Relaxed structures: amorphous Si90Sr10 oxynitride with 19% N

A learned potential made each cell by melting and quenching, and DFT then relaxed it at 0 K.

A cell of the glass, with its volume free (N12O52Si33Sr4), relaxed in r2SCAN+rVV10:
101
Lattice="11.3979 0 0 0 11.3979 0 0 0 11.3979" pbc="T T T"
Si 0.886 3.66 0.192
O 11.05 6.437 0.159
O 1.365 11.128 0.26
O 6.301 0.715 0.531
Si 4.884 1.548 0.562
O 3.842 0.291 0.654
O 5.543 7.572 1.114
N 1.605 2.374 1.167
Sr 9.195 4.132 1.224
Si 0.931 0.83 1.391
Si 0.45 6.275 1.516
O 10.718 0.757 1.554
N 0.515 4.528 1.733
O 2.062 6.664 1.681
O 8.441 11.003 1.732
Si 7.211 0.624 1.866
O 4.622 2.387 1.879
N 5.751 5 1.913
O 7.596 2.232 2.163
Si 5.612 6.545 2.4
Si 1.671 3.487 2.53
Si 9.874 11.14 2.531
Si 4.786 3.847 2.597
O 11.099 7.14 2.675
O 10.52 9.688 2.686
O 1.49 0.27 2.844
N 3.14 4.365 2.823
Si 2.822 6.061 2.992
Sr 3.553 9.874 3.013
O 4.196 6.926 3.238
N 6.368 0.491 3.364
O 6.723 7.21 3.425
Si 0.05 8.549 3.443
O 1.58 8.933 3.464
O 8.919 4.521 3.607
Si 6.783 2.172 3.664
O 9.704 0.491 3.949
O 1.215 2.666 3.888
O 5.614 3.256 3.933
Si 1.588 1.118 4.233
O 1.862 6.16 4.282
O 3.202 0.961 4.489
N 5.727 9.452 4.731
Si 6.284 7.94 4.783
N 7.924 2.325 4.886
O 10.83 8.354 4.946
Si 6.361 10.998 4.864
Si 8.419 3.951 4.97
Si 8.873 0.96 5.316
O 0.839 0.535 5.515
O 7.838 11.086 5.536
O 5.45 0.646 5.766
Si 1.457 6.092 5.82
Si 3.992 1.302 5.871
O 11.232 5.963 5.959
O 6.276 6.888 5.993
O 8.727 7.235 5.96
Si 10.339 7.351 6.084
O 3.888 2.9 6.215
N 8.151 4.63 6.425
O 2.169 4.844 6.532
N 9.861 1.375 6.583
Si 7.66 6.193 6.647
O 1.989 7.419 6.577
Si 11.128 0.333 6.735
O 10.854 10.157 6.927
N 3.256 0.518 7.183
Si 2.973 3.706 7.294
O 10.561 7.748 7.657
O 1.784 2.725 7.877
Si 2.26 7.807 8.122
O 0.499 0.631 8.182
Si 2.01 1.133 8.218
O 3.756 8.416 8.244
O 7.449 6.395 8.266
Si 11.037 9.231 8.255
Sr 10.212 3.231 8.437
Si 4.328 0.495 8.52
O 5.301 1.796 8.452
O 1.242 8.97 8.575
N 3.842 4.207 8.693
O 5.161 10.568 8.891
O 2.198 6.441 9.025
O 6.493 4.001 9.236
Si 5.114 3.188 9.285
Si 4.471 9.203 9.449
Si 7.463 5.267 9.461
O 10.21 9.533 9.546
N 2.946 0.723 9.591
O 8.938 4.833 9.837
Si 3.059 5.308 9.818
O 5.614 8.275 10.072
Sr 9.456 7.487 10.264
O 4.255 6.042 10.645
O 3.36 9.615 10.591
O 11.032 3.21 10.74
O 6.94 6.168 10.749
O 4.811 2.641 10.781
O 2.063 4.464 10.765
Si 2.8 11.113 10.928
Si 5.538 6.956 11.015

A cell of the glass, with its volume free (N12O51Si33Sr3), relaxed in r2SCAN+rVV10:
99
Lattice="11.0966 0 0 0 11.0966 0 0 0 11.0966" pbc="T T T"
Si 2.7 0.106 0.038
N 7.897 4.445 0.128
O 6.531 9.051 0.083
O 9.758 10.95 0.308
Si 10.974 9.883 0.5
O 1.204 10.783 0.511
Si 7.872 2.774 0.607
O 1.815 3.275 0.77
O 5.445 6.692 0.844
Si 9.442 4.525 0.896
O 3.205 1.099 1.219
O 6.569 2.07 1.216
Si 6.384 7.975 1.344
O 9.151 3.056 1.641
O 7.86 7.333 1.671
Si 2.858 2.573 1.788
O 9.858 5.75 1.829
O 10.697 9.041 1.827
O 4.29 3.374 1.867
Si 5.597 2.573 2.404
Si 8.813 6.59 2.739
N 5.766 8.438 2.849
O 5.019 1.273 3.146
O 2.181 2.604 3.26
O 6.574 3.329 3.446
Si 10.665 8.788 3.426
O 9.597 7.623 3.697
O 1.89 0.091 3.797
O 8.213 5.499 3.768
O 5.718 5.632 3.937
O 3.598 7.139 3.957
Si 5.236 7.194 4.059
N 1.149 8.651 4.07
O 7.606 10.238 4.244
Si 6.959 4.649 4.316
Si 6.222 9.321 4.307
N 10.36 10.202 4.396
Si 1.997 1.569 4.501
O 1.258 6.063 4.511
Si 2.163 7.413 4.619
Si 4.802 0.809 4.661
Si 0.97 10.252 4.743
O 4.966 10.33 4.719
O 10.865 3.938 4.775
N 8.925 1.546 4.928
Si 8.921 10.879 4.991
O 3.449 1.438 5.32
N 6.045 7.992 5.315
Si 10.372 2.497 5.447
O 6.006 1.439 5.544
N 0.679 1.604 5.536
Si 0.933 4.833 5.48
Si 7.449 2.108 5.684
N 7.535 3.847 5.794
O 2.403 4.101 5.8
O 2.449 7.749 6.211
O 1.56 10.24 6.299
O 4.985 5.131 6.393
O 8.659 10.568 6.61
Si 3.639 4.501 6.784
O 9.957 3.087 6.989
O 0.443 5.313 6.97
Si 1.7 8.839 7.139
Sr 6.797 6.659 7.162
Si 8.391 3.472 7.311
N 7.707 1.876 7.436
O 0.18 8.438 7.62
Si 8.357 0.349 7.94
Sr 1.182 1.177 8
O 3.842 3.294 8.004
O 2.862 5.463 8.014
Si 1.116 5.427 8.441
O 8.124 4.569 8.459
Sr 5.252 1.298 8.749
N 2.257 9.016 8.741
O 9.794 0.5 8.753
O 7.366 8.193 8.758
O 5.063 9.693 9.029
O 7.3 10.806 9.032
N 1.506 3.858 9.243
Si 3.165 4.233 9.194
Si 0.686 8.128 9.185
O 6.126 5.8 9.538
N 0.779 6.544 9.538
Si 6.643 9.323 9.534
O 2.891 0.874 9.72
O 6.166 3.161 9.732
Si 3.702 8.99 9.651
Si 7.052 4.461 9.753
O 4.084 7.432 9.851
Si 9.792 1.024 10.316
O 0.078 1.884 10.335
O 10.962 8.973 10.28
O 8.453 1.869 10.487
O 3.899 4.888 10.456
Si 4.885 6.221 10.513
Si 0.743 3.347 10.673
O 10.64 4.348 10.947
O 3.485 9.764 11.07

A cell of the glass, with its volume free (N12O52Si33Sr4), relaxed in r2SCAN+rVV10:
101
Lattice="11.0272 0 0 0 11.0272 0 0 0 11.0272" pbc="T T T"
O 8.092 10.45 0.161
N 6.096 1.409 0.3
Si 9.658 10.694 0.302
O 10.31 9.222 0.441
O 1.716 10.727 0.545
O 5.083 6.487 0.631
O 2.493 2.347 0.777
Si 5.844 5.023 1.001
O 0.885 4.168 1.272
O 5.788 10.277 1.294
Si 10.82 5.356 1.393
O 10.01 0.665 1.539
Si 2.282 0.884 1.491
N 7.347 4.941 1.548
O 8.758 7.296 1.519
N 0.402 6.977 1.602
Si 10.143 8.119 1.623
O 3.107 7.794 1.691
Si 5.399 0.785 1.798
O 3.78 0.678 2.041
O 4.599 4.7 1.997
Si 4.048 6.405 2.034
Si 8.261 5.982 2.396
Si 1.831 7.21 2.532
N 9.787 5.181 2.746
O 2.604 5.792 2.81
N 1.323 1.011 2.973
Si 10.614 1.099 2.967
O 5.886 1.64 3.05
O 10.134 8.975 2.988
O 4.989 6.923 3.276
O 10.007 2.548 3.395
Sr 3.745 3.128 3.372
O 7.611 6.574 3.81
O 1.552 8.026 3.939
Si 9.972 4.084 3.99
N 7.713 9.932 4.14
O 9.986 0.186 4.178
Si 9.327 9.66 4.204
Si 6.09 6.67 4.395
Sr 7.665 1.496 4.543
Si 1.784 0.804 4.652
O 8.535 4.073 4.809
O 3.384 0.985 4.918
O 0.239 4.363 4.938
O 1.341 10.382 5.207
N 5.856 5.177 5.299
Si 1.789 8.818 5.317
Si 6.676 9.516 5.33
O 5.444 10.598 5.257
O 1.193 2.076 5.445
N 3.043 4.184 5.518
N 5.914 7.981 5.509
O 9.729 8.777 5.526
Si 1.488 3.677 5.799
O 3.331 8.874 5.766
Si 7.465 4.758 5.857
Si 4.543 0.644 5.986
O 5.496 1.951 6.207
Si 4.288 5.025 6.262
Si 4.475 7.955 6.454
O 8.156 5.981 6.642
O 0.953 8.189 6.601
O 7.343 3.485 6.885
O 7.272 9.91 6.858
N 3.928 6.504 7.028
Si 10.421 8.592 6.952
Si 5.933 2.931 7.443
O 1.11 3.861 7.4
O 4.053 0.303 7.505
O 4.878 4.143 7.592
O 10.822 1.575 7.819
O 4.933 8.937 7.823
O 10.262 9.981 7.752
O 9.895 7.345 7.897
Si 8.359 6.694 8.097
Si 6.741 9.208 8.214
Si 0.208 3.009 8.457
Si 10.914 0.159 8.604
N 7.22 7.742 8.63
O 9.957 3.951 8.7
Sr 1.467 6.409 8.725
Si 4.576 10.37 8.701
O 6.166 2.235 8.854
O 1.408 10.836 8.952
O 8.113 5.521 9.224
Sr 5.184 6.164 9.277
N 6.167 10.368 9.341
O 0.909 2.816 9.891
O 1.758 8.391 9.91
O 10.106 0.384 9.973
Si 9.025 4.406 9.954
O 3.638 10.265 9.956
Si 2.045 9.915 10.157
O 2.554 4.823 10.298
Si 6.545 2.721 10.38
O 8.134 3.124 10.399
O 5.685 4.088 10.651
Si 1.793 3.628 11.021
O 9.997 5.175 11
Si 6.555 10.801 10.96

A cell of the glass, with its volume free (N12O50Si32Sr4), relaxed in r2SCAN+rVV10:
98
Lattice="11.1227 0 0 0 11.1227 0 0 0 11.1227" pbc="T T T"
Sr 7.54 4.292 0.249
O 8.727 2.074 0.341
O 9.752 4.882 0.299
Si 1.652 7.787 0.328
O 1.214 4.015 0.365
Si 4.006 9.304 0.529
O 0.846 9.192 0.578
O 3.932 2.766 0.737
N 0.671 6.527 0.876
O 3.188 7.956 0.922
N 5.701 9.626 0.859
O 10.148 11.098 1.011
O 3.134 10.527 1.136
O 6.006 5.871 1.187
Si 9.659 1.481 1.478
Si 0.164 10.146 1.719
O 11.074 2.242 1.806
Si 0.994 3.445 1.845
O 7.917 8.786 2.122
Si 3.872 2.411 2.302
Si 6.394 9.323 2.355
Si 0.255 6.171 2.512
O 2.41 3.125 2.681
Si 5.686 6.313 2.66
O 10.415 9.123 2.692
Si 2.683 10.759 2.698
O 0.364 4.572 2.832
O 5.464 2.5 2.876
N 9.702 6.563 2.884
N 1.057 10.971 2.865
O 8.925 1.398 2.983
Si 9.155 8.176 2.96
N 3.716 0.926 3.135
N 5.511 8.032 3.095
O 6.304 10.8 3.138
O 4.208 5.649 3.205
O 1.557 6.713 3.387
O 8.911 3.97 3.49
O 7.05 5.871 3.543
O 3.263 9.487 3.521
Si 5.389 0.97 3.608
Si 8.61 5.517 3.788
Si 2.928 6.15 4.101
Si 9.021 2.527 4.225
Si 4.348 8.561 4.235
O 8.749 8.483 4.535
Sr 10.131 10.817 4.646
O 10.386 2.133 4.974
O 3.542 7.362 4.966
Sr 1.61 2.565 5.105
O 7.716 2.377 5.169
N 5.455 1.05 5.311
O 2.448 5.069 5.256
O 8.958 5.923 5.34
N 5.07 9.397 5.501
Si 8.55 7.419 5.793
O 2.89 11.06 5.844
Si 4.549 10.946 6.043
Si 6.461 2.199 6.207
O 6.973 7.358 6.158
O 0.496 9.69 6.291
Si 6.082 8.602 6.635
N 5.59 3.461 6.754
Si 2.13 5.342 6.871
O 9.526 8.011 6.912
Si 1.852 10.374 6.916
O 0.852 4.319 7.023
O 7.194 9.741 7.033
O 1.627 6.81 7.282
Si 10.374 9.289 7.444
O 7.172 1.288 7.479
O 3.017 2.481 7.455
O 9.628 10.653 7.63
O 3.443 4.955 7.722
N 4.901 10.896 7.725
O 1.337 0.525 7.793
Si 4.328 3.556 7.764
O 5.177 8.211 7.933
N 2.621 9.211 7.857
Si 6.631 10.96 7.935
O 9.569 3.615 8.264
Si 11.073 4.023 8.395
Si 1.59 7.955 8.427
Si 4.198 9.444 8.429
Si 2.02 1.787 8.556
O 0.128 8.633 8.633
O 0.737 2.663 8.987
Sr 9.342 1.411 9.11
O 4.678 3.241 9.368
O 0.337 5.271 9.39
O 6.996 10.627 9.506
O 2.886 1.376 9.854
O 2.025 7.493 9.891
N 4.331 9.735 10.042
Si 4.227 2.101 10.424
Si 5.748 10.589 10.575
O 5.43 1.059 10.729
Si 0.113 5.187 11.008

A cell of the glass, with its volume free (N12O51Si33Sr3), relaxed in r2SCAN+rVV10:
99
Lattice="11.1111 0 0 0 11.1111 0 0 0 11.1111" pbc="T T T"
O 5.165 9.94 0.135
O 3.159 5.631 0.326
Si 8.781 0.517 0.445
Si 0.176 10.039 0.532
N 8.315 3.716 0.784
O 3.891 1.244 0.916
Si 4.236 4.545 0.871
N 9.702 10.341 0.883
O 5.643 5.304 1.18
N 0.41 6.832 1.281
O 6.227 7.84 1.351
Si 5.554 9.333 1.576
O 6.014 2.419 1.844
O 0.961 9.482 1.936
O 8.232 1.281 1.991
Si 7.535 2.94 2.021
Sr 10.188 4.87 1.952
Si 4.431 2.128 2.179
N 3.657 3.712 2.198
Si 6.224 6.429 2.197
Sr 8.608 8.579 2.345
Si 0.88 7.899 2.45
O 4.134 9.071 2.387
N 6.654 10.155 2.463
N 7.807 6.185 2.761
Si 7.473 0.229 3.161
O 2.255 7.565 3.267
N 5.017 6.667 3.512
O 10.698 7.796 3.499
Si 3.838 7.891 3.474
N 3.917 1.725 3.714
N 7.807 3.543 3.699
Si 3.48 3.373 3.899
O 8.806 10.736 3.956
Sr 2.656 10.889 4.027
Si 8.034 5.253 4.143
O 6.722 1.183 4.223
O 2.004 3.641 4.508
O 4.581 4.245 4.748
N 9.678 5.551 4.829
O 3.901 8.707 4.927
Si 7.43 2.418 5.021
Si 5.227 5.693 4.963
Si 10.311 7.153 4.965
O 6.835 5.545 5.212
Si 9.199 0.224 5.436
O 8.845 1.771 5.504
O 9.127 8.122 5.534
O 10.774 0.121 5.669
O 0.604 7.508 5.729
O 1.777 1.481 5.936
O 11.037 3.422 6.006
Si 1.573 3.207 6.068
Si 4.62 8.205 6.307
O 6.632 2.69 6.423
Si 10.059 4.665 6.379
N 4.625 6.495 6.357
O 1.63 9.969 6.378
O 6.143 8.743 6.506
O 8.473 10.442 6.575
Si 0.919 0.34 6.668
O 8.567 4.138 6.765
Si 0.823 8.597 6.891
Si 9.04 8.964 6.935
O 2.347 3.804 7.251
N 10.569 5.716 7.54
O 10.539 9.114 7.499
Si 7.281 3.647 7.609
O 3.941 8.862 7.612
O 6.099 4.699 7.932
Si 5.073 5.927 7.946
O 1.651 8.031 8.12
O 8.156 8.286 8.078
Si 6.562 8.541 8.095
O 0.725 0.595 8.258
O 5.846 7.198 8.659
O 3.755 5.62 8.832
Si 2.884 8.813 8.824
O 6.249 9.883 8.907
O 7.831 3.128 9.066
Si 10.602 5.484 9.124
O 2.681 10.32 9.292
Si 1.704 0.473 9.571
O 5.171 1.05 9.745
O 2.623 1.779 9.762
O 10.175 4.111 9.923
O 1.161 6.111 9.855
Si 2.853 6.237 9.989
O 9.975 6.661 10.117
O 3.185 7.836 10.08
Si 5.995 10.834 10.176
Si 8.847 3.2 10.376
Si 4.043 1.913 10.529
O 0.422 8.816 10.55
O 9.45 1.688 10.655
O 7.389 0.164 10.829
O 4.458 3.463 10.757
Si 0.213 7.237 10.816
O 0.944 0.196 10.973

A cell of the glass, with its volume free (N12O52Si33Sr4), relaxed in r2SCAN+rVV10:
101
Lattice="11.2347 0 0 0 11.2347 0 0 0 11.2347" pbc="T T T"
O 4.878 6.148 0.343
O 5.213 1.987 0.462
O 10.04 7.126 0.523
O 11.09 10.404 0.514
O 3.865 10.885 0.63
Si 6.436 3.106 0.718
O 10.313 1.896 0.813
Sr 8.915 9.141 0.931
Si 8.921 1.124 0.96
O 0.624 3.872 1.06
Si 0.619 2.249 1.16
Si 4.681 0.83 1.44
N 7.639 2.114 1.507
O 3.121 4.741 1.721
Si 4.653 5.338 1.732
O 5.773 4.184 1.764
O 0.932 6.263 1.784
Sr 1.766 9.729 1.858
Si 1.546 4.806 2.015
Si 10.608 6.808 1.981
O 5.94 0.096 2.205
O 8.685 0.061 2.25
O 3.691 1.434 2.526
O 1.157 1.713 2.569
Si 7.284 0.896 2.665
O 11.125 8.226 2.806
N 9.473 6.062 2.923
N 4.73 6.573 2.912
O 7.264 8.02 3.101
O 1.217 4.332 3.535
Si 2.448 1.278 3.572
O 2.292 7.91 3.674
Si 8.448 6.954 3.842
Si 6.009 7.246 3.887
N 2.164 10.954 4.02
Si 3.596 6.993 4.115
O 7.298 1.324 4.173
Si 0.716 7.899 4.207
N 5.096 4.042 4.514
N 7.124 6.13 4.593
O 2.822 2.345 4.759
O 9.231 8.026 4.847
Si 1.412 5.151 4.899
O 2.894 5.783 4.941
O 0.41 6.444 4.904
N 4.789 7.895 4.967
Si 6.353 4.77 5.28
N 0.466 9.143 5.305
Si 4.206 2.975 5.404
Si 1.792 10.309 5.501
Si 6.848 2.024 5.559
O 7.501 3.558 5.613
O 5.271 1.749 5.797
Si 10.049 9.045 5.809
O 9.383 10.528 5.793
O 1.057 4.22 6.19
O 3.073 9.574 6.242
Si 4.249 8.484 6.477
O 1.265 0.177 6.582
O 7.697 1.186 6.641
O 5.923 5.352 6.784
Si 9.076 0.443 6.88
O 10.312 1.523 6.932
Sr 9.588 4.59 6.917
N 3.705 3.667 6.963
O 3.52 7.251 7.288
O 9.943 8.42 7.28
O 5.524 9.021 7.364
Si 2.105 3.86 7.469
Si 0.489 1.096 7.632
Si 5.075 4.365 7.766
O 6.112 3.196 8.132
O 1.092 7.665 8.18
N 1.383 2.493 8.253
O 8.989 11.006 8.347
O 1.996 5.222 8.36
Si 2.421 6.801 8.401
Si 10.731 7.752 8.531
O 8.774 3.408 8.679
O 10.09 6.307 8.78
Si 5.748 9.013 8.97
O 4.674 5.132 9.123
N 0.478 0.365 9.205
Si 7.306 2.985 9.222
O 7.079 1.338 9.396
O 3.196 0.783 9.526
O 7.04 9.832 9.539
Si 7.893 11.228 9.498
Si 1.731 1.494 9.625
O 5.81 7.511 9.567
O 4.454 9.719 9.589
O 10.705 8.954 9.661
O 3.149 7.069 9.838
Si 4.654 6.45 10.038
Si 0.349 10.207 10.231
Si 3.391 10.621 10.312
O 1.98 9.818 10.467
N 7.111 3.828 10.646
Sr 9.394 4.958 10.693
O 8.662 0.094 10.94
O 1.62 1.852 11.191
